Relaxed structures: I4/mmm TiAl3(001) on Fm-3m TaN(100)

5 cells of TiAl3(001) on 8 of TaN(100), with [2-10] along [001]; the film is strained by +2.9% and +2.9% in the plane and −1.3% along its normal. The learned potential PET-MAD placed the film on the substrate, for up to three pairs of terminations. DFT then relaxed up to 6 Å on each side of the interface, with the rest of the substrate held and the rest of the film rigid, and the same atoms of each slab alone.

The interface (45 Al, 48 N, 48 Ta and 15 Ti atoms), relaxed in r2SCAN+rVV10:
156
Lattice="6.2063 6.2063 0 -6.2063 6.2063 0 0 0 38.4" pbc="T T F"
N -0.277 3.003 7.154
N 2.826 3.003 7.154
N -3.381 6.106 7.154
N -0.277 6.106 7.154
N 2.826 6.106 7.154
N 5.929 6.106 7.154
N -0.277 9.209 7.154
N 2.826 9.209 7.154
Ta 1.272 1.448 7.515
Ta -1.831 4.551 7.515
Ta 1.272 4.551 7.515
Ta 4.376 4.551 7.515
Ta -1.831 7.654 7.515
Ta 1.272 7.654 7.515
Ta 4.376 7.654 7.515
Ta 1.272 10.757 7.515
Ta -0.238 3.025 9.441
Ta 2.865 3.025 9.441
Ta -3.341 6.128 9.441
Ta -0.238 6.128 9.441
Ta 2.865 6.128 9.441
Ta 5.969 6.128 9.441
Ta -0.238 9.231 9.441
Ta 2.865 9.231 9.441
N 1.314 1.476 9.692
N -1.789 4.58 9.692
N 1.314 4.58 9.692
N 4.418 4.579 9.692
N -1.789 7.683 9.692
N 1.314 7.683 9.692
N 4.418 7.683 9.692
N 1.314 10.786 9.692
N -0.301 3.011 11.695
N 2.802 3.011 11.695
N -3.404 6.114 11.695
N -0.301 6.114 11.695
N 2.802 6.114 11.695
N 5.905 6.114 11.695
N -0.301 9.217 11.695
N 2.802 9.217 11.695
Ta 1.259 1.462 11.907
Ta -1.844 4.565 11.907
Ta 1.259 4.565 11.907
Ta 4.362 4.565 11.907
Ta -1.844 7.668 11.907
Ta 1.259 7.668 11.907
Ta 4.362 7.668 11.907
Ta 1.259 10.771 11.907
Ta 2.958 3.075 13.878
Ta 2.719 6.08 13.915
Ta 6.058 6.086 13.923
Ta -0.101 6.169 13.942
Ta -0.397 9.265 13.886
Ta 3.022 9.251 13.94
N 1.243 1.658 13.971
Ta -0.451 3.052 13.953
N -1.82 4.809 13.966
Ta -3.541 6.16 13.952
N 1.334 7.857 13.965
N 4.388 7.506 14.116
N -1.828 7.59 14.129
N 1.313 10.626 14.129
N 1.251 4.439 14.159
N 4.395 4.669 14.24
Ta 1.281 1.293 16.048
Ta -1.817 4.425 16.036
N 2.855 2.928 16.148
N -0.249 5.988 16.149
N -3.25 6.103 16.141
Ta 1.231 7.588 16.062
N 2.732 9.224 16.136
N -0.231 9.263 16.148
N -0.229 2.921 16.161
N 2.822 6.071 16.194
N 5.833 6.104 16.196
Ta 4.346 7.682 16.321
Ta 1.268 10.824 16.33
Ta 1.34 4.497 16.387
Ta -1.752 7.672 16.361
Ta 4.369 4.513 16.49
N 1.303 1.458 18.128
N -1.805 4.549 18.123
N 1.317 7.658 18.145
Ta -0.079 3.097 18.393
Ta -3.559 5.994 18.363
Ta -0.372 6.319 18.362
Ta 2.968 9.031 18.364
Ta -0.323 9.091 18.445
Ta 2.752 3.076 18.452
N 1.249 4.803 18.504
Ta 6.059 6.06 18.464
Ta 2.895 6.182 18.473
N -2.078 7.639 18.483
N 4.632 7.656 18.455
N 1.302 10.508 18.451
N 4.421 4.552 18.704
Al -1.821 4.55 20.281
Ti -1.249 1.846 20.472
Ti 0.873 5.137 20.485
Ti -2.396 7.255 20.48
Ti 1.684 10.19 20.462
Ti 4.42 4.552 20.703
Al 1.804 2.778 21.02
Al -5.428 6.341 21.012
Al 2.614 7.124 21.027
Al -0.039 8.18 21.02
Al -2.495 2.743 22.867
Al -0.012 3.867 22.868
Al 2.509 5.044 22.899
Al -3.616 5.23 22.86
Al -1.134 6.352 22.864
Al 4.899 6.438 22.897
Al -2.308 8.869 22.899
Al 0.08 10.257 22.899
Al 1.296 1.447 23.175
Al 1.286 7.65 23.175
Al -0.618 2.069 25.025
Ti 1.906 3.291 25.004
Ti -1.812 4.547 24.961
Al 4.396 4.55 24.97
Al 0.666 5.742 25.026
Ti -5.526 5.807 25.002
Al -3.005 7.027 25.025
Ti 3.135 7.037 25.001
Ti -0.554 8.266 25.004
Al 1.917 9.56 25.025
Al 1.292 1.444 27.093
Al -2.432 2.686 27.093
Al 0.052 3.928 27.094
Al -3.671 5.169 27.094
Al 2.533 5.168 27.093
Al -1.191 6.409 27.093
Al 5.017 6.411 27.094
Al 1.294 7.652 27.094
Al -2.43 8.893 27.094
Al 0.051 10.133 27.093
Al 1.911 3.308 29.145
Al -1.813 4.549 29.145
Al -5.537 5.791 29.145
Al 3.152 7.032 29.145
Al -0.572 8.273 29.145
Ti -0.571 2.065 29.224
Ti 4.394 4.548 29.224
Ti 0.67 5.789 29.224
Ti -3.054 7.03 29.224
Ti 1.911 9.513 29.224
Al 1.288 1.448 31.207
Al -2.436 2.689 31.207
Al 0.05 3.927 31.207
Al -3.674 5.168 31.207
Al 2.529 5.172 31.207
Al -1.195 6.413 31.207
Al 5.015 6.41 31.207
Al 1.291 7.651 31.207
Al -2.433 8.892 31.207
Al 0.047 10.137 31.207

The strained slab of I4/mmm TiAl3(001) alone (45 Al and 15 Ti atoms), relaxed in r2SCAN+rVV10:
60
Lattice="6.2063 6.2063 0 -6.2063 6.2063 0 0 0 24" pbc="T T F"
Al 1.941 3.359 6.794
Al -1.783 4.6 6.793
Al -5.507 5.842 6.794
Al 3.182 7.083 6.795
Al -0.542 8.324 6.794
Ti -0.542 2.118 6.854
Ti 4.423 4.6 6.854
Ti 0.699 5.841 6.854
Ti -3.025 7.083 6.854
Ti 1.941 9.566 6.854
Al 1.32 1.497 8.917
Al -2.404 2.739 8.917
Al 0.079 3.98 8.917
Al -3.645 5.221 8.917
Al 2.561 5.221 8.918
Al -1.163 6.462 8.918
Al 5.044 6.462 8.918
Al 1.32 7.704 8.918
Al -2.404 8.945 8.918
Al 0.079 10.186 8.917
Al -0.542 2.118 11
Al 4.423 4.601 11
Al 0.7 5.842 11
Al -3.024 7.083 11
Al 1.941 9.566 11
Ti 1.941 3.359 11.052
Ti -1.783 4.6 11.052
Ti -5.507 5.842 11.052
Ti 3.182 7.083 11.052
Ti -0.542 8.324 11.052
Al 1.32 1.497 13.125
Al -2.404 2.738 13.125
Al 0.08 3.981 13.126
Al -3.643 5.222 13.126
Al 2.561 5.221 13.125
Al -1.163 6.462 13.125
Al 5.045 6.463 13.126
Al 1.322 7.704 13.126
Al -2.402 8.946 13.126
Al 0.079 10.186 13.125
Al 1.938 3.361 15.177
Al -1.785 4.602 15.177
Al -5.509 5.843 15.177
Al 3.18 7.084 15.177
Al -0.544 8.326 15.177
Ti -0.543 2.118 15.255
Ti 4.422 4.6 15.255
Ti 0.698 5.841 15.255
Ti -3.026 7.083 15.255
Ti 1.939 9.565 15.255
Al 1.316 1.501 17.239
Al -2.408 2.742 17.239
Al 0.078 3.98 17.239
Al -3.646 5.221 17.239
Al 2.557 5.224 17.239
Al -1.167 6.466 17.239
Al 5.043 6.462 17.239
Al 1.319 7.703 17.239
Al -2.405 8.945 17.239
Al 0.075 10.19 17.239

The interface (45 Al, 48 N, 48 Ta and 15 Ti atoms), relaxed in r2SCAN+rVV10:
156
Lattice="6.2063 6.2063 0 -6.2063 6.2063 0 0 0 38.4" pbc="T T F"
N -0.277 3.003 6.954
N 2.826 3.003 6.954
N -3.381 6.106 6.954
N -0.277 6.106 6.954
N 2.826 6.106 6.954
N 5.929 6.106 6.954
N -0.277 9.209 6.954
N 2.826 9.209 6.954
Ta 1.272 1.448 7.315
Ta -1.831 4.551 7.315
Ta 1.272 4.551 7.315
Ta 4.376 4.551 7.315
Ta -1.831 7.654 7.315
Ta 1.272 7.654 7.315
Ta 4.376 7.654 7.315
Ta 1.272 10.757 7.315
Ta -0.238 3.025 9.24
Ta 2.865 3.025 9.24
Ta -3.341 6.128 9.24
Ta -0.238 6.128 9.24
Ta 2.865 6.128 9.24
Ta 5.969 6.128 9.24
Ta -0.238 9.231 9.24
Ta 2.865 9.231 9.24
N 1.314 1.476 9.491
N -1.789 4.58 9.491
N 1.314 4.58 9.491
N 4.418 4.579 9.491
N -1.789 7.683 9.491
N 1.314 7.683 9.491
N 4.418 7.683 9.491
N 1.314 10.786 9.491
N -0.301 3.011 11.495
N 2.802 3.011 11.495
N -3.404 6.114 11.495
N -0.301 6.114 11.495
N 2.802 6.114 11.495
N 5.905 6.114 11.495
N -0.301 9.217 11.495
N 2.802 9.217 11.495
Ta 1.259 1.462 11.706
Ta -1.844 4.565 11.706
Ta 1.259 4.565 11.706
Ta 4.362 4.565 11.706
Ta -1.844 7.668 11.706
Ta 1.259 7.668 11.706
Ta 4.362 7.668 11.706
Ta 1.259 10.771 11.706
Ta -0.123 3.004 13.742
Ta -3.189 6.097 13.724
Ta -0.435 6.121 13.748
Ta 3.016 6.103 13.713
Ta 5.78 6.095 13.742
Ta 2.686 9.227 13.732
Ta 2.66 3.021 13.752
N 1.279 4.754 13.816
N -4.91 7.471 13.818
N 1.302 7.486 13.822
N -1.838 7.851 13.826
Ta -0.125 9.219 13.759
N 1.294 10.946 13.821
N -1.802 4.392 13.905
N 4.379 4.38 13.893
N 4.389 7.832 13.852
N -0.171 6.138 15.929
N 6.035 6.143 15.913
N 2.873 9.218 15.937
Ta 1.277 1.563 15.968
N -0.359 2.969 16.005
N 2.877 3.011 15.961
Ta 1.246 4.449 15.955
N -3.481 6.074 15.988
N 2.744 6.089 15.973
Ta -1.854 7.549 15.97
Ta 4.369 7.563 16.018
Ta 1.284 7.772 15.977
N -0.375 9.162 16.015
Ta 1.232 10.641 15.966
Ta -1.808 4.624 16.105
Ta 4.418 4.627 16.081
N 1.234 1.484 18.031
N 1.273 7.689 18.044
N 1.33 4.516 18.056
Ta -0.424 5.978 18.143
Ta 5.787 6.013 18.132
N -1.958 7.671 18.073
N 4.246 7.734 18.105
N 1.302 10.686 18.067
N -2.035 4.379 18.215
N 4.237 4.366 18.178
Ta -3.348 6.021 18.241
Ta -0.379 3.118 18.277
Ta 2.946 6.035 18.262
Ta -0.356 9.221 18.269
Ta 2.723 2.935 18.794
Ta 2.702 9.132 18.931
Al -1.511 2.353 20.905
Al 0.894 3.536 20.906
Al 3.313 4.761 20.937
Al -2.909 4.908 20.915
Al 5.819 6.023 20.944
Al 2.15 7.177 20.894
Al -4.066 7.316 20.896
Al -1.656 8.554 20.929
Al 0.76 9.718 20.899
Al -0.385 6.049 20.951
Ti 2.73 9.146 22.855
Ti 0.231 1.69 22.953
Al 2.722 2.939 23.031
Al -0.99 4.183 22.98
Al -4.726 5.428 22.976
Ti 1.474 5.433 22.96
Ti -2.234 6.656 22.97
Al 3.966 6.654 22.981
Al 0.235 7.905 22.98
Ti -0.994 10.393 22.97
Al -1.631 2.309 25.053
Al 0.847 3.554 25.059
Al -2.852 4.787 25.052
Al 3.341 4.815 25.061
Al -0.377 6.04 25.061
Al 5.828 6.042 25.06
Al -4.1 7.268 25.059
Al 2.099 7.294 25.053
Al -1.607 8.528 25.062
Al 0.876 9.772 25.053
Ti 2.725 2.938 27.134
Ti -0.999 4.179 27.134
Ti -4.723 5.42 27.134
Ti 3.966 6.662 27.134
Ti 0.242 7.903 27.134
Al 0.241 1.696 27.195
Al 1.482 5.42 27.195
Al -2.241 6.661 27.195
Al 2.724 9.144 27.195
Al -1 10.385 27.195
Al -1.62 2.316 29.314
Al 0.864 3.557 29.314
Al -2.86 4.799 29.314
Al 3.345 4.799 29.314
Al -0.379 6.04 29.314
Al 5.829 6.04 29.314
Al -4.103 7.281 29.314
Al 2.105 7.281 29.314
Al -1.619 8.522 29.314
Al 0.862 9.764 29.314
Ti 0.238 1.692 31.334
Ti 1.48 5.415 31.334
Ti -2.244 6.657 31.334
Ti 2.721 9.139 31.334
Ti -1.003 10.38 31.334
Al 2.723 2.932 31.434
Al -1 4.173 31.434
Al -4.724 5.414 31.434
Al 3.965 6.655 31.434
Al 0.241 7.897 31.434

The strained slab of I4/mmm TiAl3(001) alone (45 Al and 15 Ti atoms), relaxed in r2SCAN+rVV10:
60
Lattice="6.2063 6.2063 0 -6.2063 6.2063 0 0 0 24" pbc="T T F"
Al -1.558 2.465 6.778
Al 0.925 3.705 6.779
Al -2.799 4.947 6.779
Al 3.408 4.947 6.779
Al -0.316 6.188 6.779
Al 5.89 6.188 6.778
Al -4.04 7.429 6.779
Al 2.167 7.429 6.778
Al -1.557 8.67 6.779
Al 0.925 9.912 6.779
Ti 0.304 1.844 8.728
Ti 1.546 5.568 8.728
Ti -2.178 6.809 8.728
Ti 2.787 9.292 8.729
Ti -0.937 10.533 8.728
Al 2.787 3.085 8.852
Al -0.937 4.327 8.852
Al -4.661 5.568 8.852
Al 4.028 6.809 8.852
Al 0.304 8.05 8.852
Al -1.557 2.466 10.867
Al 0.925 3.707 10.868
Al -2.799 4.948 10.868
Al 3.408 4.949 10.867
Al -0.316 6.19 10.868
Al 5.89 6.189 10.868
Al -4.04 7.431 10.867
Al 2.166 7.43 10.868
Al -1.557 8.672 10.868
Al 0.925 9.914 10.867
Ti 2.788 3.088 12.938
Ti -0.936 4.329 12.938
Ti -4.66 5.57 12.938
Ti 4.029 6.812 12.938
Ti 0.305 8.053 12.938
Al 0.304 1.847 13
Al 1.545 5.57 13
Al -2.179 6.812 13
Al 2.786 9.294 13
Al -0.937 10.535 13
Al -1.558 2.466 15.119
Al 0.926 3.707 15.118
Al -2.797 4.949 15.118
Al 3.407 4.949 15.119
Al -0.316 6.19 15.119
Al 5.891 6.19 15.118
Al -4.04 7.431 15.119
Al 2.168 7.431 15.118
Al -1.556 8.672 15.118
Al 0.925 9.914 15.119
Ti 0.301 1.842 17.138
Ti 1.542 5.566 17.138
Ti -2.182 6.807 17.138
Ti 2.783 9.289 17.138
Ti -0.94 10.53 17.138
Al 2.786 3.082 17.238
Al -0.938 4.323 17.238
Al -4.661 5.564 17.238
Al 4.027 6.805 17.238
Al 0.304 8.047 17.238
